Relaxed point defects in ZnMoO4 (C2/m)

Each is one defect in a periodic cell, named by the atoms that it adds and removes. Nearby atoms may have rearranged, and its site needn't be the most stable one. Unless it was free, the lattice is the bulk crystal's, which may come from another functional.

One O vacancy (Mo16O63Zn16, charge +2), loosely relaxed in r2SCAN:
95
Lattice="-8.2398 0 -6.7086 2.0605 -9.2965 -6.7164 -2.0605 -9.2965 6.7164" pbc="T T T"
Mo -4.245 -9.316 -10.745
Zn -7.212 -10.991 -10.02
Zn -7.146 -7.569 -9.997
O -5.813 -12.419 -9.936
O -5.909 -5.969 -9.936
O -5.829 -9.339 -9.798
O -7.322 -7.889 -8.014
O -7.39 -10.852 -7.931
O -4.803 -13.814 -7.674
O 0.399 -8.934 -7.683
O -4.814 -4.722 -7.657
Zn -5.856 -9.315 -7.635
O -4.482 -10.784 -7.537
O -4.124 -8.119 -7.38
Mo -3.175 -11.647 -6.8
Mo -8.246 -11.812 -6.677
Mo -8.199 -6.983 -6.704
Mo -2.984 -7.012 -6.692
O -2.017 -10.533 -6.142
O -7.131 -13.021 -6.009
O -1.621 -7.862 -5.964
O -6.987 -3.237 -6.014
O -7.012 -5.97 -5.948
Zn -5.464 -4.645 -5.766
Zn -5.344 -13.802 -5.72
O -6.466 -9.154 -5.711
Zn -0.519 -9.483 -5.565
O -3.993 -15.315 -5.416
O -3.865 -12.48 -5.355
O 1.114 -10.639 -5.438
O -3.887 -6.125 -5.411
O -3.93 -3.206 -5.38
O 1.525 -7.686 -5.317
Mo -1.128 -14.012 -3.972
Mo -6.317 -9.231 -3.966
Mo -1.13 -4.699 -4.015
O -5.579 -17.06 -3.741
O -5.478 -13.891 -3.62
O -0.256 -12.564 -3.556
O -5.47 -10.693 -3.567
O -0.303 -9.294 -3.567
O -0.321 -6.175 -3.595
O -5.468 -4.624 -3.637
O -5.449 -7.819 -3.474
O -5.291 -1.314 -3.465
O -2.947 -17.356 -3.351
Zn -4.203 -15.608 -3.405
Zn -9.252 -11.013 -3.352
Zn -9.151 -7.529 -3.396
Zn -4.097 -6.318 -3.363
Zn -4.117 -2.997 -3.357
Zn -4.119 -12.195 -3.337
O -2.783 -7.855 -3.164
O -2.748 -13.967 -3.114
O -2.766 -10.723 -3.144
O -7.937 -5.996 -3.137
O -2.72 -4.662 -3.082
O -7.863 -12.385 -3.016
O -7.949 -9.198 -3.042
O -2.658 -1.57 -2.99
Mo -7.069 -13.888 -2.679
Mo -1.932 -9.277 -2.672
Mo -7.058 -4.566 -2.713
O -4.311 -15.417 -1.377
O -9.62 -10.605 -1.363
O -4.35 -12.489 -1.323
O -4.331 -6.054 -1.329
O -4.301 -3.258 -1.325
O -9.369 -7.629 -1.15
Zn -2.884 -13.896 -0.982
Zn -7.892 -9.288 -0.923
O -1.732 -9.259 -0.932
Zn -2.735 -4.677 -0.944
O -1.171 -6.009 -0.764
O -1.39 -15.311 -0.735
O -1.335 -12.613 -0.741
O -6.352 -10.601 -0.705
O -6.4 -7.924 -0.719
O -1.223 -3.29 -0.695
Mo -0.609 -16.777 -0.321
Mo -5.137 -11.588 0.036
Mo -5.165 -6.937 -0.002
Mo -0.011 -2.271 0.005
O -3.942 -7.918 0.739
O -3.896 -10.623 0.793
O -8.595 -9.549 0.95
Zn -2.381 -9.246 0.922
O -3.454 -13.98 0.96
O -3.355 -4.772 0.996
O -0.704 -10.815 1.35
O -0.838 -7.873 1.318
O -2.447 -9.285 3.022
O -2.283 -12.577 3.135
O -2.4 -6.191 3.27
Mo -4 -9.326 3.916

One O vacancy (Mo16O63Zn16, charge +1, atomic moments summing to 0.9 μB), loosely relaxed in r2SCAN:
95
Lattice="-8.2398 0 -6.7086 2.0605 -9.2965 -6.7164 -2.0605 -9.2965 6.7164" pbc="T T T"
Mo -4.228 -9.303 -10.729
Zn -7.208 -10.988 -10.04
Zn -7.129 -7.562 -10.019
O -5.855 -12.472 -9.931
O -5.925 -5.93 -9.907
O -5.825 -9.345 -9.799
O -7.403 -10.859 -7.954
O -7.331 -7.902 -8.034
O -4.828 -13.872 -7.683
O -4.833 -4.606 -7.665
Zn -5.869 -9.335 -7.645
O 0.385 -8.952 -7.584
O -4.487 -10.807 -7.537
O -4.174 -8.116 -7.393
Mo -3.174 -11.657 -6.795
Mo -8.194 -6.984 -6.718
Mo -3.033 -7.011 -6.692
Mo -8.242 -2.29 -6.688
O -2.021 -10.541 -6.128
O -7.141 -13.036 -6.02
O -6.991 -5.967 -5.989
O -6.98 -3.242 -5.975
O -1.694 -7.859 -5.941
Zn -5.459 -4.631 -5.753
Zn -5.363 -13.82 -5.726
O -6.467 -9.195 -5.721
Zn -0.499 -9.465 -5.636
O -4.014 -15.315 -5.427
O -3.878 -12.498 -5.36
O 1.14 -10.65 -5.422
O -3.927 -6.106 -5.414
O -3.924 -3.202 -5.366
O 1.571 -7.668 -5.324
Mo -1.141 -13.972 -3.99
Mo -6.29 -9.25 -3.973
Mo -1.122 -4.709 -4.008
O -5.579 -17.042 -3.728
O -5.487 -13.878 -3.62
O -0.299 -12.503 -3.591
O -5.426 -10.702 -3.574
O -0.309 -9.281 -3.601
O -0.323 -6.197 -3.61
O -5.472 -4.621 -3.624
O -5.435 -7.822 -3.497
Zn -4.177 -15.602 -3.392
Zn -9.228 -7.597 -3.373
Zn -4.105 -6.313 -3.36
O -5.259 -1.283 -3.431
Zn -4.091 -12.204 -3.328
Zn -4.06 -2.959 -3.342
O -2.877 -17.143 -3.24
O -2.783 -7.853 -3.159
O -7.923 -6.062 -3.159
O -2.758 -13.948 -3.112
O -7.878 -12.336 -3.077
O -2.748 -10.714 -3.123
O -2.716 -4.684 -3.079
O -7.896 -9.238 -3.047
O -2.564 -1.666 -2.975
Mo -7.086 -13.828 -2.692
Mo -1.916 -9.264 -2.663
Mo -7.077 -4.615 -2.725
O -4.372 -15.383 -1.35
O -4.33 -12.499 -1.317
O -9.583 -10.628 -1.326
O -4.327 -6.068 -1.327
O -4.312 -3.275 -1.319
O -9.366 -7.672 -1.205
Zn -2.88 -13.931 -0.974
Zn -7.897 -9.296 -0.93
O -1.742 -9.234 -0.913
Zn -2.731 -4.683 -0.948
O -1.406 -15.349 -0.752
O -1.334 -12.635 -0.762
O -1.18 -6.021 -0.775
O -6.363 -10.622 -0.721
O -6.391 -7.943 -0.717
O -1.21 -3.32 -0.675
Mo -0.603 -16.815 -0.336
Mo -0.014 -11.826 0.012
Mo -5.145 -11.602 0.027
Mo -5.172 -6.939 0.002
O -3.915 -10.618 0.769
O -3.953 -7.912 0.761
O -3.45 -13.962 0.969
O -8.552 -9.538 0.968
Zn -2.391 -9.245 0.982
O -3.386 -4.751 0.976
O -0.721 -10.831 1.314
O -0.8 -7.863 1.317
O -2.365 -9.262 3.039
O -2.248 -12.616 3.154
O -2.353 -6.102 3.247
Zn -1.083 -10.947 3.349
Mo -4.082 -9.309 3.897

One Zn vacancy (Mo16O64Zn15, charge -1, atomic moments summing to 0.9 μB), loosely relaxed in r2SCAN:
95
Lattice="-8.2398 0 -6.7086 2.0605 -9.2965 -6.7164 -2.0605 -9.2965 6.7164" pbc="T T T"
Mo -4.242 -9.322 -10.694
Zn -7.207 -10.971 -10.068
O -5.879 -12.539 -9.916
O -5.768 -9.515 -9.771
O -6.116 -5.881 -9.797
O -7.379 -10.769 -8.013
O -7.428 -7.966 -7.843
O -4.844 -13.92 -7.673
O 0.224 -9.411 -7.719
Zn -5.889 -9.283 -7.719
O -4.839 -4.553 -7.687
O -4.303 -10.663 -7.451
O -4.334 -7.969 -7.441
Mo -3.09 -11.655 -6.712
Mo -3.091 -7 -6.715
Mo -8.238 -6.937 -6.696
Mo -8.207 -2.297 -6.718
O -1.875 -10.668 -5.974
O -1.852 -7.979 -5.991
O -6.999 -5.927 -5.969
O -6.946 -3.241 -5.984
O -6.982 -15.33 -5.894
O -7.1 -12.643 -5.945
Zn -5.519 -13.96 -5.754
Zn -5.463 -4.643 -5.754
O -6.396 -9.409 -5.704
Zn -0.292 -9.287 -5.713
O 1.247 -7.969 -5.583
O -3.909 -15.362 -5.382
O -3.961 -12.546 -5.388
O 1.199 -10.768 -5.411
O -3.909 -6.073 -5.4
O -3.912 -3.243 -5.386
Mo -1.167 -13.95 -3.995
Mo -6.256 -9.346 -3.966
Mo -1.074 -4.582 -3.998
O -0.416 -9.519 -3.656
O -5.563 -13.959 -3.618
O -0.108 -5.967 -3.614
O -5.453 -4.663 -3.604
O -5.573 -17.088 -3.55
O -0.306 -12.53 -3.51
O -5.546 -10.85 -3.462
O -5.319 -7.943 -3.532
O -5.309 -1.386 -3.521
Zn -4.186 -15.657 -3.355
Zn -4.126 -12.289 -3.358
Zn -9.267 -7.589 -3.352
Zn -4.055 -6.346 -3.356
Zn -4.105 -2.986 -3.35
O -2.896 -17.228 -3.176
O -2.951 -10.654 -3.19
O -2.649 -7.761 -3.174
O -2.691 -1.544 -3.246
O -2.782 -13.956 -3.104
O -7.965 -12.333 -3.127
O -7.878 -9.239 -3.095
O -7.906 -6.109 -3.148
O -2.674 -4.656 -3.092
Mo -7.158 -13.837 -2.707
Mo -1.941 -9.304 -2.74
Mo -7.068 -4.656 -2.712
O -4.33 -15.374 -1.315
O -4.318 -12.541 -1.321
O -9.47 -10.652 -1.326
O -9.448 -7.841 -1.335
O -4.326 -6.063 -1.324
O -4.278 -3.249 -1.319
Zn -2.775 -13.948 -0.955
O -1.739 -9.382 -0.988
Zn -2.72 -4.655 -0.952
Zn -7.934 -9.266 -0.918
O -1.25 -6.018 -0.809
O -1.144 -3.332 -0.769
O -1.231 -15.222 -0.738
O -1.3 -12.537 -0.729
O -6.381 -10.638 -0.713
O -6.39 -7.944 -0.719
Mo 0.002 -16.24 -0.012
Mo -5.147 -11.63 0.003
Mo -0.033 -11.601 0.006
Mo -5.149 -6.964 0.004
O -3.908 -10.645 0.722
O -3.911 -7.949 0.725
Zn -2.363 -9.264 0.922
O -3.393 -13.888 0.982
O -8.57 -9.403 0.986
O -3.393 -4.625 0.967
O -0.829 -10.65 1.323
O -0.853 -7.836 1.339
O -2.269 -12.408 3.128
O -2.41 -9.251 3.098
O -2.381 -6.102 3.161
Zn -1.032 -10.824 3.353
Mo -4.033 -9.343 3.974

One interstitial O atom (Mo16O65Zn16, charge -2), loosely relaxed in r2SCAN:
97
Lattice="-8.2398 0 -6.7086 2.0605 -9.2965 -6.7164 -2.0605 -9.2965 6.7164" pbc="T T T"
Mo -4.222 -9.169 -10.661
O -5.942 -12.542 -9.826
O -5.82 -9.176 -9.755
O -5.939 -6.056 -9.773
O -7.382 -10.698 -8.08
O -7.552 -7.832 -7.913
O -4.814 -13.934 -7.674
Zn -5.907 -9.274 -7.657
O 0.316 -9.302 -7.651
O -4.768 -4.556 -7.667
O -4.257 -10.583 -7.456
O -4.434 -7.917 -7.382
Mo -8.194 -11.554 -6.689
Mo -3.079 -11.637 -6.735
Mo -3.112 -7.006 -6.697
Mo -8.202 -16.309 -6.63
O -6.981 -12.574 -5.978
O -1.791 -10.722 -6.007
O -1.909 -8.039 -5.963
O -6.895 -5.976 -6.042
O -7.019 -3.295 -6.011
O -6.999 -15.296 -5.89
O -6.537 -9.58 -5.751
Zn -5.455 -4.616 -5.771
Zn -5.465 -13.951 -5.725
Zn -0.322 -9.3 -5.725
O -4.034 -15.415 -5.4
O -3.964 -12.503 -5.433
O -3.862 -6.031 -5.374
O -3.942 -3.213 -5.387
O 1.258 -10.703 -5.34
O 1.213 -7.901 -5.338
Mo -0.594 -14.162 -4.381
Mo -1.143 -4.64 -4.073
Mo -6.288 -9.411 -4.008
O -0.422 -12.547 -3.652
O -5.409 -7.937 -3.715
O -0.334 -6.126 -3.67
O -5.53 -13.929 -3.618
O -0.336 -9.306 -3.59
O -5.538 -4.637 -3.649
O -5.422 -1.344 -3.567
O -5.427 -17.047 -3.45
O -5.414 -10.803 -3.486
Zn -3.893 -15.543 -3.36
Zn -3.862 -12.421 -3.373
Zn 0.892 -11.102 -3.363
Zn -4.131 -6.368 -3.401
Zn -4.158 -2.95 -3.383
Zn -9.273 -10.978 -3.32
O -2.814 -10.694 -3.273
Zn 0.997 -7.6 -3.269
O -2.866 -17.301 -3.187
O -2.747 -4.625 -3.178
O -2.71 -13.997 -3.08
O -7.935 -12.462 -3.144
O -7.874 -9.319 -3.064
O -2.769 -7.838 -3.093
O -7.943 -6.162 -3.052
O -2.739 -1.546 -3.1
Mo -7.085 -13.911 -2.692
Mo -1.949 -9.314 -2.699
Mo -7.111 -4.678 -2.699
O -4.357 -6.064 -1.455
O -4.345 -3.24 -1.374
O -4.342 -15.416 -1.273
O -4.309 -12.439 -1.306
O -9.49 -10.687 -1.273
O -9.432 -7.889 -1.268
Zn -2.624 -13.945 -1.117
O -1.802 -9.461 -0.954
Zn -2.818 -4.655 -1.006
Zn -7.871 -9.222 -0.918
O -1.266 -5.947 -0.93
O -1.147 -12.564 -0.712
O -6.425 -10.617 -0.704
O -6.26 -7.921 -0.728
O -1.308 -3.243 -0.734
O -1.186 -15.311 -0.621
Mo -5.162 -11.59 0.006
Mo -5.083 -6.865 0.012
Mo -0.037 -2.317 0.013
Mo -0.083 -6.785 0.057
O -3.844 -7.866 0.715
O -3.975 -10.575 0.78
O -3.697 -4.94 0.829
O -3.323 -13.844 0.889
Zn -2.382 -9.281 0.971
O -8.534 -9.087 1.016
O -0.847 -7.838 1.317
O -0.856 -10.714 1.351
O -1.112 -5.06 1.537
O -2.395 -9.342 3.111
O -2.326 -12.541 3.194
O -2.587 -6.335 3.334
Zn -1.079 -7.623 3.389
Mo -3.994 -9.364 4.03

One interstitial O atom (Mo16O65Zn16, charge -1, atomic moments summing to 0.9 μB), loosely relaxed in r2SCAN:
97
Lattice="-8.2398 0 -6.7086 2.0605 -9.2965 -6.7164 -2.0605 -9.2965 6.7164" pbc="T T T"
Mo -4.244 -9.236 -10.677
Zn -7.21 -7.615 -10.027
O -6.008 -12.559 -9.802
O -5.836 -9.218 -9.772
O -5.903 -6.062 -9.788
O -7.413 -10.729 -8.078
O -7.494 -7.895 -7.972
O -4.803 -13.919 -7.668
Zn -5.891 -9.304 -7.682
O 0.316 -9.285 -7.657
O -4.753 -4.583 -7.671
O -4.282 -10.608 -7.458
O -4.39 -7.922 -7.4
Mo -8.217 -16.289 -6.657
Mo -8.193 -11.573 -6.669
Mo -3.081 -11.631 -6.727
Mo -3.097 -6.976 -6.725
O -6.852 -6.012 -6.093
O -6.965 -12.572 -5.951
O -1.812 -10.686 -6.008
O -1.891 -7.993 -5.992
O -6.983 -3.282 -6.026
O -7.007 -15.283 -5.915
O -6.54 -9.542 -5.765
Zn -5.455 -4.612 -5.768
Zn -5.451 -13.953 -5.731
Zn -0.323 -9.3 -5.737
O -3.988 -15.387 -5.362
O -3.932 -12.509 -5.403
O 1.22 -7.9 -5.362
O -3.865 -6.031 -5.393
O -3.933 -3.21 -5.379
O 1.212 -10.755 -5.339
Mo -6.311 -9.381 -4.02
Mo -1.136 -4.658 -4.03
O -5.425 -7.919 -3.709
O -5.465 -13.937 -3.595
O -0.585 -12.603 -3.589
O -0.346 -9.318 -3.604
O -0.306 -6.133 -3.639
O -5.556 -4.63 -3.648
O -5.448 -1.402 -3.557
O -5.457 -17.104 -3.474
O -5.46 -10.788 -3.487
Zn -4.016 -15.627 -3.364
Zn -4.003 -12.28 -3.36
Zn 0.819 -11.138 -3.367
Zn -4.15 -6.36 -3.408
Zn -4.156 -2.958 -3.365
Zn -9.274 -10.989 -3.314
O -2.852 -17.268 -3.187
O -2.842 -10.656 -3.244
O -2.751 -4.639 -3.154
O -7.916 -12.474 -3.135
O -7.889 -9.306 -3.068
O -2.763 -7.803 -3.123
O -2.753 -1.525 -3.101
O -2.84 -13.923 -2.974
O -7.946 -6.166 -3.027
Mo -7.063 -13.92 -2.691
Mo -1.955 -9.277 -2.701
Mo -7.13 -4.672 -2.69
O -4.356 -6.072 -1.442
O -4.307 -15.388 -1.331
O -4.298 -12.443 -1.286
O -9.507 -10.684 -1.277
O -9.442 -7.882 -1.278
O -4.327 -3.243 -1.347
Zn -2.671 -13.912 -0.967
O -1.797 -9.393 -0.954
Zn -2.783 -4.666 -1.036
Zn -7.879 -9.225 -0.91
O -1.21 -5.97 -0.916
O -1.278 -3.263 -0.766
O -1.213 -15.306 -0.66
O -1.167 -12.584 -0.663
O -6.422 -10.613 -0.7
O -6.284 -7.915 -0.693
Mo -5.164 -11.576 0.023
Mo -5.082 -6.875 0.02
Mo -0.012 -6.853 0
Mo -0.03 -2.332 0.01
O -3.843 -7.876 0.714
O -3.97 -10.573 0.793
O -3.604 -4.958 0.822
O -3.371 -13.883 0.938
Zn -2.369 -9.278 0.973
O -8.561 -9.168 1.003
O -0.815 -7.816 1.308
O -0.847 -10.704 1.358
O -0.932 -4.901 1.543
Mo -2.498 -4.856 2.248
O -2.394 -9.328 3.108
O -2.318 -12.547 3.195
O -2.575 -6.299 3.265
Zn -1.07 -7.639 3.38
Mo -3.998 -9.349 4.025

One interstitial Zn atom (Mo16O64Zn17, charge +2), loosely relaxed in r2SCAN:
97
Lattice="-8.2398 0 -6.7086 2.0605 -9.2965 -6.7164 -2.0605 -9.2965 6.7164" pbc="T T T"
Mo -4.229 -9.297 -10.704
Zn -7.177 -10.964 -10.063
O -5.896 -6.06 -9.965
O -5.853 -9.321 -9.842
O -5.936 -12.567 -9.64
O -7.276 -7.829 -8.145
O -7.43 -10.666 -8.029
O -4.709 -14.27 -7.65
Zn -5.835 -9.273 -7.722
O 0.265 -9.338 -7.7
O -4.865 -4.708 -7.699
O -4.284 -7.974 -7.427
O -4.493 -10.65 -7.286
Mo -8.176 -11.684 -6.753
Mo -3.14 -11.55 -6.666
Mo -8.053 -7.173 -6.685
Mo -3.077 -6.946 -6.715
O -6.876 -12.635 -6.107
O -7.062 -15.303 -5.992
O -1.829 -7.888 -5.972
O -6.92 -6.097 -5.997
O -1.906 -10.565 -5.946
O -7.082 -3.413 -5.92
Zn -0.338 -9.286 -5.759
O -6.805 -8.886 -5.827
Zn -5.444 -4.625 -5.779
Zn -5.487 -13.998 -5.734
O -3.977 -3.149 -5.47
O -3.991 -15.385 -5.371
O -3.79 -12.596 -5.365
O 1.22 -10.76 -5.391
O 1.221 -7.936 -5.406
O -3.913 -6.031 -5.39
Mo -6.372 -9.203 -4.1
O -5.474 -10.679 -3.954
Mo -1.159 -4.609 -4.024
Mo -1.136 -13.909 -3.939
O -5.467 -13.925 -3.626
O -0.349 -12.408 -3.626
O -0.38 -9.284 -3.606
O -5.45 -7.847 -3.565
O -0.35 -6.084 -3.602
O -5.516 -4.621 -3.639
O -5.456 -17.146 -3.516
O -5.478 -1.443 -3.469
Zn -4.177 -12.187 -3.385
Zn 1.017 -7.57 -3.442
Zn -4.091 -6.314 -3.396
Zn -4.161 -2.931 -3.424
Zn -4.12 -15.658 -3.336
Zn -9.241 -11.024 -3.29
Zn -9.269 -7.637 -3.269
O -2.735 -17.14 -3.218
O -7.882 -12.473 -3.161
O -7.907 -6.124 -3.247
O -2.818 -1.448 -3.208
O -2.729 -13.933 -3.09
O -7.875 -9.301 -3.072
O -2.786 -7.819 -3.117
O -2.78 -4.567 -3.127
O -2.857 -10.681 -2.999
Mo -7.082 -13.952 -2.732
Mo -7.073 -4.718 -2.679
Mo -1.937 -9.25 -2.644
O -4.36 -12.5 -1.373
O -4.281 -5.993 -1.37
O -4.311 -15.343 -1.331
O -9.463 -10.791 -1.261
O -9.506 -7.921 -1.316
O -4.41 -3.142 -1.308
Zn -2.889 -4.443 -1.073
Zn -2.787 -13.937 -0.956
Zn -7.963 -9.336 -0.936
O -1.653 -9.137 -0.883
O -6.533 -7.839 -0.86
O -1.186 -12.639 -0.784
O -6.307 -10.528 -0.813
O -1.302 -15.326 -0.707
O -1.12 -6.174 -0.663
O -1.283 -3.377 -0.717
Mo -5.355 -6.826 -0.138
Mo -0.044 -16.294 -0.009
Mo -5.141 -11.565 -0.048
Mo -0.032 -2.403 0.025
O -4.078 -7.872 0.573
O -3.874 -10.629 0.708
Zn -2.517 -6.749 0.671
O -3.416 -13.828 0.948
Zn -2.261 -9.574 1.011
O -8.492 -9.329 0.98
O -3.245 -4.926 0.976
O -0.704 -10.807 1.344
O -1.032 -7.818 1.42
O -2.383 -9.385 3.107
O -2.332 -12.505 3.191
O -2.303 -5.973 3.364
Mo -4.011 -9.321 3.984

One interstitial Zn atom (Mo16O64Zn17, charge +1, atomic moments summing to 0.9 μB), loosely relaxed in r2SCAN:
97
Lattice="-8.2398 0 -6.7086 2.0605 -9.2965 -6.7164 -2.0605 -9.2965 6.7164" pbc="T T T"
Mo -4.221 -9.304 -10.72
Zn -7.174 -10.962 -10.061
O -5.899 -6.036 -9.996
O -5.831 -9.348 -9.86
O -5.946 -12.582 -9.677
O -7.279 -7.854 -8.177
O -7.398 -10.698 -8.022
O -4.713 -14.229 -7.65
O 0.269 -9.335 -7.675
Zn -5.839 -9.234 -7.741
O -4.841 -4.781 -7.679
O -4.45 -10.64 -7.38
O -4.262 -7.965 -7.405
Mo -8.193 -11.681 -6.756
Mo -3.131 -11.561 -6.706
Mo -3.06 -6.932 -6.702
Mo -8.236 -2.377 -6.683
Mo -7.982 -7.159 -6.619
O -6.92 -12.657 -6.09
O -7.051 -15.317 -6.014
O -1.909 -10.571 -5.973
O -1.814 -7.883 -5.965
O -6.926 -6.013 -5.903
O -7.018 -3.35 -5.921
O -6.752 -8.877 -5.824
Zn -5.429 -4.632 -5.76
Zn -5.498 -13.987 -5.734
Zn -0.335 -9.298 -5.739
O -3.96 -3.16 -5.456
O -4.029 -15.376 -5.36
O -3.835 -12.575 -5.403
O 1.239 -10.75 -5.392
O 1.216 -7.924 -5.382
O -3.88 -6.035 -5.355
Mo -6.367 -9.205 -4.096
Mo -1.154 -13.887 -3.953
Mo -1.16 -4.591 -4.045
O -5.509 -10.704 -3.941
O -0.354 -6.073 -3.677
O -5.477 -13.916 -3.616
O -0.356 -12.387 -3.645
O -0.379 -9.336 -3.62
O -5.506 -4.625 -3.62
O -5.482 -1.481 -3.554
O -5.429 -17.178 -3.478
O -5.424 -7.871 -3.537
Zn -4.193 -12.206 -3.399
Zn 0.987 -7.554 -3.404
Zn -4.072 -6.337 -3.365
Zn -4.153 -2.958 -3.388
Zn -4.11 -15.667 -3.337
Zn -9.232 -11.013 -3.287
O -2.71 -17.13 -3.204
O -7.903 -6.147 -3.21
O -2.846 -1.439 -3.175
O -2.753 -13.914 -3.095
O -7.876 -12.457 -3.083
O -2.885 -10.7 -3.113
O -7.883 -9.293 -3.083
O -2.764 -7.833 -3.088
O -2.762 -4.572 -3.12
Mo -7.081 -13.955 -2.708
Mo -1.946 -9.304 -2.672
Mo -7.074 -4.723 -2.685
O -4.375 -12.469 -1.368
O -4.291 -6.005 -1.364
O -4.293 -15.34 -1.331
O -9.44 -10.753 -1.26
O -9.549 -7.908 -1.346
O -4.354 -3.18 -1.298
Zn -2.774 -4.533 -1.056
Zn -2.792 -13.926 -0.969
Zn -7.966 -9.305 -0.956
O -1.696 -9.334 -0.92
O -6.579 -7.801 -0.883
O -1.21 -12.626 -0.794
O -6.299 -10.494 -0.751
O -1.31 -15.318 -0.684
O -1.177 -6.187 -0.668
O -1.232 -3.358 -0.724
Mo -5.39 -6.812 -0.138
Mo -0.054 -16.301 -0.004
Mo -5.128 -11.549 -0.016
O -4.149 -7.874 0.58
Zn -2.546 -6.756 0.584
O -3.857 -10.628 0.752
O -3.438 -13.78 0.927
Zn -2.243 -9.543 1.025
O -8.508 -9.254 0.963
O -3.302 -4.894 0.977
O -0.687 -10.804 1.356
O -1.124 -7.837 1.408
O -2.397 -9.428 3.139
O -2.313 -12.505 3.185
O -2.315 -5.951 3.342
Zn -1.062 -7.616 3.397
Mo -4.013 -9.325 4.008

One interstitial Mo atom (Mo17O64Zn16, charge +6), loosely relaxed in r2SCAN:
97
Lattice="-8.2398 0 -6.7086 2.0605 -9.2965 -6.7164 -2.0605 -9.2965 6.7164" pbc="T T T"
Mo -4.34 -9.364 -10.783
Zn -7.18 -7.496 -10.127
O -5.909 -9.401 -9.833
O -5.896 -6.014 -9.757
O -5.808 -12.81 -9.328
O -7.301 -7.832 -8.073
O -7.514 -10.551 -8.02
Zn -5.751 -9.38 -7.832
O 0.325 -9.153 -7.687
O -4.834 -4.305 -7.721
O -4.297 -8.031 -7.536
O -4.492 -10.688 -7.192
Mo -3.079 -7.029 -6.785
Mo -8.205 -16.214 -6.687
Mo -8.231 -11.596 -6.727
Mo -3.14 -11.622 -6.649
Mo -7.779 -7.292 -6.492
Mo -8.137 -2.313 -6.523
O -1.813 -7.967 -6.073
O -6.858 -5.945 -6.069
O -6.987 -15.134 -6.045
O -6.868 -12.422 -6.041
O -1.858 -10.688 -5.958
Zn -5.356 -4.551 -5.844
O -6.636 -0.544 -5.756
Zn -0.299 -9.252 -5.734
O -6.98 -3.305 -5.703
Zn -5.583 -13.827 -5.58
O -6.791 -8.682 -5.6
O -3.96 -6.082 -5.512
O -3.959 -3.096 -5.455
O -3.842 -12.693 -5.369
O 1.106 -10.738 -5.337
O 1.406 -7.895 -5.349
O -3.929 -15.409 -5.224
Mo -1.164 -4.668 -4.104
O -5.723 -17.075 -3.932
Mo -1.049 -14.025 -3.912
O -5.393 -10.572 -3.809
Mo -6.334 -9.134 -3.844
O -5.479 -4.709 -3.69
O -5.473 -13.899 -3.575
O -0.184 -12.571 -3.602
O -0.416 -9.187 -3.574
O -2.951 -7.946 -3.584
O -0.368 -6.136 -3.626
Zn -4.028 -6.253 -3.506
Zn -4.337 -2.878 -3.542
O -7.934 -12.436 -3.372
Zn -4.103 -12.21 -3.357
O -7.932 -6.243 -3.406
Zn -4.341 -15.793 -3.28
Zn 0.918 -10.931 -3.323
O -5.378 -1.257 -3.321
O -3.064 -17.424 -3.22
O -2.784 -4.599 -3.183
O -2.638 -13.917 -3.126
O -5.521 -7.781 -3.131
O -2.754 -10.702 -2.968
O -7.933 -9.315 -3.041
Mo -2.041 -9.146 -2.765
O -2.701 -1.732 -2.839
Mo -7.119 -13.825 -2.731
Mo -6.985 -4.97 -2.701
Zn -2.559 -3.351 -1.597
O -4.355 -15.371 -1.384
O -4.25 -12.495 -1.37
O -9.537 -10.844 -1.318
O -3.875 -6.345 -1.323
O -4.494 -3.266 -1.316
O -9.387 -7.894 -1.225
Zn -2.755 -13.962 -0.981
O -6.376 -10.637 -1.008
O -2.118 -8.585 -0.992
O -6.415 -5.521 -1.026
Zn -8.062 -9.476 -0.911
O -0.97 -6.152 -0.824
O -1.285 -15.345 -0.679
O -1.156 -12.639 -0.749
O -1.063 -3.436 -0.517
O -6.584 -8.176 -0.213
Mo -2.525 -6.631 -0.165
Mo -5.2 -11.581 -0.145
Mo -5.513 -6.9 0.032
O -4.053 -10.501 0.61
O -3.936 -7.712 0.735
O -3.439 -13.96 0.882
O -2.95 -5.198 0.949
Zn -2.473 -9.471 1.004
O -1.214 -7.574 1.195
O -0.853 -10.612 1.251
O -2.39 -12.523 3.101
O -2.477 -9.277 3.1
Zn -1.094 -11.04 3.36
Zn -1.152 -7.693 3.479
O -2.344 -6.071 3.526
Mo -4.075 -9.382 4.053
